Relaxed structures: I4/mcm TlInTe2(110) on I4/mcm KInTe2(110)

1 cell of TlInTe2(110) on 1 of KInTe2(110), with [1-1-1] along [1-1-1]; the film is strained by +1.5% and +1.0% in the plane and −0.6% along its normal. The learned potential PET-MAD placed the film on the substrate, for up to three pairs of terminations. DFT then relaxed up to 6 Å on each side of the interface, with the rest of the substrate held and the rest of the film rigid, and the same atoms of each slab alone.

The interface (16 In, 8 K, 32 Te and 8 Tl atoms), relaxed in r2SCAN+rVV10:
64
Lattice="7.1144 0 0 -3.3325 6.2857 0 0 0 61.44" pbc="T T F"
K 2.844 4.709 6.897
Te 4.513 1.57 7.368
In 3.546 0.027 9.557
In -1.644 3.112 9.561
Te 1.112 3.625 9.596
Te -2.544 5.8 9.597
Te 4.505 1.569 11.713
K 0.945 1.571 12.62
K 2.836 4.714 12.62
Te -0.721 4.714 13.514
In 3.557 0 15.668
Te 6.348 0.461 15.668
Te 2.657 2.682 15.668
In -1.666 3.143 15.668
Te -0.721 4.714 17.821
K 0.945 1.571 18.716
K 2.836 4.714 18.716
Te 4.503 1.571 19.61
In 3.557 0 21.764
In -1.666 3.143 21.764
Te 1.125 3.604 21.764
Te -2.566 5.824 21.764
Te 4.503 1.571 23.917
K 0.945 1.571 24.812
K 2.836 4.714 24.812
Te -0.721 4.715 25.7
In 3.554 0.003 27.853
Te 6.344 0.457 27.853
Te 2.657 2.689 27.853
In -1.667 3.143 27.852
Te -0.725 4.716 30.004
K 0.94 1.569 30.857
Tl 2.821 4.72 30.857
Te 4.495 1.577 31.72
In 3.547 0.008 33.875
In 5.443 3.149 33.874
Te 1.129 3.612 33.87
Te -2.586 5.831 33.871
Te 4.497 1.578 36.026
Tl 0.938 1.579 36.824
Tl 2.829 4.723 36.817
Te -0.728 4.723 37.66
In 3.546 0.002 39.82
Te 6.336 0.472 39.819
Te 2.655 2.689 39.819
In -1.669 3.158 39.82
Te -0.728 4.723 41.981
Tl 0.938 1.58 42.815
Tl 2.829 4.722 42.822
Te 4.496 1.58 43.658
In 3.554 0.015 45.818
In 5.437 3.145 45.818
Te 1.113 3.615 45.817
Te -2.568 5.831 45.817
Te 4.495 1.58 47.979
Tl 0.938 1.579 48.82
Tl 2.829 4.723 48.813
Te -0.733 4.724 49.747
Te 6.347 0.519 51.857
Te 2.638 2.653 51.875
In 5.405 3.204 51.925
In 0.246 6.252 51.916
Te -0.72 4.729 54.073
Tl 0.924 1.55 54.444

The strained slab of I4/mcm TlInTe2(110) alone (8 In, 16 Te and 8 Tl atoms), relaxed in r2SCAN+rVV10:
32
Lattice="7.1144 0 0 -3.3325 6.2857 0 0 0 38.4" pbc="T T F"
Tl 2.831 4.616 7.603
Te 4.517 1.571 8.019
In 3.513 0.056 10.163
In -1.638 3.099 10.176
Te 1.137 3.66 10.224
Te -2.593 5.778 10.188
Te 4.488 1.575 12.348
Tl 0.937 1.583 13.208
Tl 2.827 4.727 13.201
Te -0.729 4.727 14.044
In 3.545 0.006 16.204
Te 6.335 0.476 16.203
Te 2.654 2.692 16.203
In -1.67 3.162 16.204
Te -0.729 4.727 18.365
Tl 0.936 1.584 19.199
Tl 2.828 4.726 19.206
Te 4.494 1.584 20.042
In 3.553 0.019 22.202
In 5.436 3.149 22.203
Te 1.111 3.619 22.201
Te -2.569 5.835 22.201
Te 4.494 1.584 24.363
Tl 0.937 1.583 25.204
Tl 2.827 4.727 25.197
Te -0.735 4.728 26.131
Te 6.346 0.523 28.241
Te 2.637 2.656 28.259
In 5.404 3.208 28.309
In 0.245 6.255 28.3
Te -0.722 4.733 30.458
Tl 0.922 1.554 30.828
